Relaxed crystal structures

Li2AuAs (Cmcm), relaxed in r2SCAN:
{"group": "Cmcm", "cell": {"a": 7.747, "b": 6.523, "c": 5.573}, "sites": [["Li", "8g", 0.1847, 0.3375, 0.25], ["Au", "4a", 0, 0, 0], ["As", "4c", 0, 0.6808, 0.25]]}

Rb2AuAs (Cmcm), relaxed in r2SCAN:
{"group": "Cmcm", "cell": {"a": 10.46, "b": 7.722, "c": 6.529}, "sites": [["Rb", "8g", 0.1703, 0.3458, 0.25], ["Au", "4a", 0, 0, 0], ["As", "4c", 0, 0.7543, 0.25]]}

Rb2AuAs (P3121), relaxed in r2SCAN:
{"group": "P3_121", "cell": {"a": 6.376, "c": 12.297}, "sites": [["Rb", "6c", 0.4487, 0.799, 0.5576], ["Au", "3b", 0.8849, 0, "5/6"], ["As", "3a", 0.2535, 0, "1/3"]]}

Cs2AuAs (P3121), relaxed in r2SCAN:
{"group": "P3_121", "cell": {"a": 6.614, "c": 12.681}, "sites": [["Cs", "6c", 0.4335, 0.7845, 0.5548], ["Au", "3b", 0.9007, 0, "5/6"], ["As", "3a", 0.2279, 0, "1/3"]]}

K2AuAs (P3121), relaxed in r2SCAN:
{"group": "P3_121", "cell": {"a": 6.162, "c": 11.855}, "sites": [["K", "6c", 0.4651, 0.8121, 0.5607], ["Au", "3b", 0.8685, 0, "5/6"], ["As", "3a", 0.2808, 0, "1/3"]]}

Na2AuAs (P3121), relaxed in r2SCAN:
{"group": "P3_121", "cell": {"a": 5.55, "c": 10.966}, "sites": [["Na", "6c", 0.4984, 0.8445, 0.5686], ["Au", "3b", 0.8341, 0, "5/6"], ["As", "3a", 0.3469, 0, "1/3"]]}

Li2AuAs (P3121), relaxed in r2SCAN:
{"group": "P3_121", "cell": {"a": 4.938, "c": 10.342}, "sites": [["Li", "6c", 0.5281, 0.8802, 0.5722], ["Au", "3b", 0.7976, 0, "5/6"], ["As", "3a", 0.419, 0, "1/3"]]}

K2AuAs (C2/c), relaxed in r2SCAN:
{"group": "C2/c", "cell": {"a": 10.471, "b": 6.387, "c": 8.322, "beta": 109.45}, "sites": [["K", "8f", 0.1885, 0.4862, 0.5927], ["Au", "4a", 0, 0, 0], ["As", "4e", 0, 0.2112, 0.25]]}

Na2AuAs (P41), relaxed in r2SCAN:
{"group": "P4_1", "cell": {"a": 5.695, "c": 11.454}, "sites": [["Na", "4a", 1.0082, 0.8557, 0.056], ["Na", "4a", 0.56, 0.7313, 0.2371], ["Au", "4a", 0.2635, 0.2667, 0.0975], ["As", "4a", 0.5072, -0.0263, -0.0137]]}
